Relaxed structures: Hf5Mn4Ga

Films of Hf5Mn4Ga with (110) faces were cut to different thicknesses. Each has the bulk's composition, and bare surfaces. The in-plane lattice was held at the bulk's, and all atoms relaxed.

Hf5Mn4Ga (P4/mmm), spin-polarized, relaxed in PBEsol:
{"group": "P4/mmm", "cell": {"a": 3.156, "c": 15.827}, "sites": [["Ga", "1d", 0.5, 0.5, 0.5], ["Hf", "1a", 0, 0, 0], ["Hf", "2g", 0, 0, 0.1969], ["Hf", "2g", 0, 0, 0.3886], ["Mn", "2h", 0.5, 0.5, 0.0974], ["Mn", "2h", 0.5, 0.5, 0.2978]]}

The (110) surface of Hf5Mn4Ga (P4/mmm), 4.5 Å film, spin-polarized, relaxed in r2SCAN:
20
Lattice="15.9623 0 0 0 4.5914 0 0 0 15.2316" pbc="T T F"
Ga 7.981 0 6.159
Hf 3.272 2.296 6.275
Hf 12.69 2.296 6.275
Hf 6.432 2.296 6.414
Hf 9.53 2.296 6.414
Hf 0 2.296 6.482
Mn 4.818 0 6.715
Mn 11.144 0 6.715
Mn 1.729 0 6.751
Mn 14.233 0 6.751
Mn 1.729 2.296 8.481
Mn 4.818 2.296 8.516
Mn 11.144 2.296 8.516
Mn 14.233 2.296 8.481
Hf 0 0 8.75
Hf 6.432 0 8.817
Hf 9.53 0 8.817
Hf 3.272 0 8.956
Hf 12.69 0 8.956
Ga 7.981 2.296 9.073

The (110) surface of Hf5Mn4Ga (P4/mmm), 4.5 Å film, spin-polarized, relaxed in PBEsol:
20
Lattice="15.8272 0 0 0 4.463 0 0 0 15.2316" pbc="T T F"
Ga 7.914 0 6.261
Hf 0 2.232 6.445
Hf 3.206 2.232 6.453
Hf 6.264 2.232 6.472
Hf 9.563 2.232 6.472
Hf 12.622 2.232 6.453
Mn 1.592 0 6.814
Mn 4.759 0 6.755
Mn 11.068 0 6.755
Mn 14.235 0 6.814
Mn 1.592 2.232 8.417
Mn 14.235 2.232 8.417
Mn 4.759 2.232 8.476
Mn 11.068 2.232 8.476
Hf 0 0 8.787
Hf 3.206 0 8.778
Hf 6.264 0 8.76
Hf 9.563 0 8.76
Hf 12.622 0 8.778
Ga 7.914 2.232 8.97

The (110) surface of Hf5Mn4Ga (P4/mmm), 6.7 Å film, spin-polarized, relaxed in r2SCAN:
30
Lattice="15.9623 0 0 0 4.5914 0 0 0 17.4631" pbc="T T F"
Ga 7.981 0 5.957
Hf 3.262 2.296 6.418
Hf 6.42 2.296 6.354
Hf 9.542 2.296 6.354
Hf 12.7 2.296 6.418
Mn 4.897 0 6.545
Mn 11.065 0 6.545
Hf 0 2.296 6.523
Mn 1.641 0 6.561
Mn 14.321 0 6.561
Hf 0 0 8.732
Hf 3.294 0 8.732
Hf 6.474 0 8.732
Hf 9.488 0 8.732
Hf 12.669 0 8.732
Mn 1.715 2.296 8.732
Mn 4.9 2.296 8.732
Ga 7.981 2.296 8.732
Mn 11.062 2.296 8.732
Mn 14.247 2.296 8.732
Mn 1.641 0 10.902
Mn 4.897 0 10.918
Mn 11.065 0 10.918
Mn 14.321 0 10.902
Hf 0 2.296 10.94
Hf 3.262 2.296 11.045
Hf 12.7 2.296 11.045
Hf 6.42 2.296 11.109
Hf 9.542 2.296 11.109
Ga 7.981 0 11.506

The (110) surface of Hf5Mn4Ga (P4/mmm), 6.7 Å film, spin-polarized, relaxed in PBEsol:
30
Lattice="15.8272 0 0 0 4.463 0 0 0 17.4631" pbc="T T F"
Ga 7.914 0 6.147
Hf 6.201 2.232 6.44
Hf 9.626 2.232 6.44
Hf 0 2.232 6.507
Hf 3.182 2.232 6.494
Hf 12.645 2.232 6.494
Mn 1.562 0 6.674
Mn 4.732 0 6.657
Mn 11.096 0 6.657
Mn 14.265 0 6.674
Hf 0 0 8.732
Hf 3.18 0 8.732
Hf 6.275 0 8.732
Hf 9.552 0 8.732
Hf 12.647 0 8.732
Mn 1.574 2.232 8.732
Mn 4.753 2.232 8.732
Ga 7.914 2.232 8.732
Mn 11.074 2.232 8.732
Mn 14.253 2.232 8.732
Mn 1.562 0 10.789
Mn 4.732 0 10.806
Mn 11.096 0 10.806
Mn 14.265 0 10.789
Hf 0 2.232 10.956
Hf 3.182 2.232 10.97
Hf 6.201 2.232 11.023
Hf 9.626 2.232 11.023
Hf 12.645 2.232 10.97
Ga 7.914 0 11.316

The (110) surface of Hf5Mn4Ga (P4/mmm), 8.9 Å film, spin-polarized, relaxed in r2SCAN:
40
Lattice="15.9623 0 0 0 4.5914 0 0 0 19.6947" pbc="T T F"
Ga 7.981 0 5.925
Hf 0 2.296 5.942
Hf 3.21 2.296 6.198
Hf 6.39 2.296 6.216
Hf 9.572 2.296 6.216
Hf 12.752 2.296 6.198
Mn 1.537 0 6.485
Mn 4.807 0 6.546
Mn 11.155 0 6.546
Mn 14.425 0 6.485
Mn 1.474 2.296 8.265
Mn 14.488 2.296 8.265
Mn 4.817 2.296 8.421
Mn 11.146 2.296 8.421
Ga 7.981 2.296 8.56
Hf 3.128 0 8.706
Hf 6.379 0 8.685
Hf 9.583 0 8.685
Hf 12.834 0 8.706
Hf 0 0 8.802
Hf 0 2.296 10.893
Hf 3.128 2.296 10.989
Hf 6.379 2.296 11.01
Hf 9.583 2.296 11.01
Hf 12.834 2.296 10.989
Ga 7.981 0 11.134
Mn 4.817 0 11.274
Mn 11.146 0 11.274
Mn 1.474 0 11.43
Mn 14.488 0 11.43
Mn 4.807 2.296 13.149
Mn 11.155 2.296 13.149
Mn 1.537 2.296 13.209
Mn 14.425 2.296 13.209
Hf 3.21 0 13.496
Hf 6.39 0 13.479
Hf 9.572 0 13.479
Hf 12.752 0 13.496
Hf 0 0 13.752
Ga 7.981 2.296 13.769

The (110) surface of Hf5Mn4Ga (P4/mmm), 8.9 Å film, spin-polarized, relaxed in PBEsol:
40
Lattice="15.8272 0 0 0 4.463 0 0 0 19.6947" pbc="T T F"
Ga 7.914 0 6.192
Hf 6.17 2.232 6.42
Hf 9.657 2.232 6.42
Hf 0 2.232 6.523
Hf 3.176 2.232 6.513
Hf 12.651 2.232 6.513
Mn 1.558 0 6.711
Mn 4.695 0 6.651
Mn 11.133 0 6.651
Mn 14.269 0 6.711
Mn 1.568 2.232 8.632
Mn 14.259 2.232 8.632
Hf 6.226 0 8.689
Hf 9.602 0 8.689
Mn 4.766 2.232 8.686
Ga 7.914 2.232 8.676
Mn 11.061 2.232 8.686
Hf 0 0 8.798
Hf 3.172 0 8.773
Hf 12.655 0 8.773
Hf 0 2.232 10.897
Hf 3.172 2.232 10.922
Hf 12.655 2.232 10.922
Mn 4.766 0 11.009
Ga 7.914 0 11.019
Mn 11.061 0 11.009
Hf 6.226 2.232 11.006
Hf 9.602 2.232 11.006
Mn 1.568 0 11.063
Mn 14.259 0 11.063
Mn 1.558 2.232 12.984
Mn 4.695 2.232 13.044
Mn 11.133 2.232 13.044
Mn 14.269 2.232 12.984
Hf 0 0 13.172
Hf 3.176 0 13.182
Hf 12.651 0 13.182
Hf 6.17 0 13.275
Hf 9.657 0 13.275
Ga 7.914 2.232 13.503
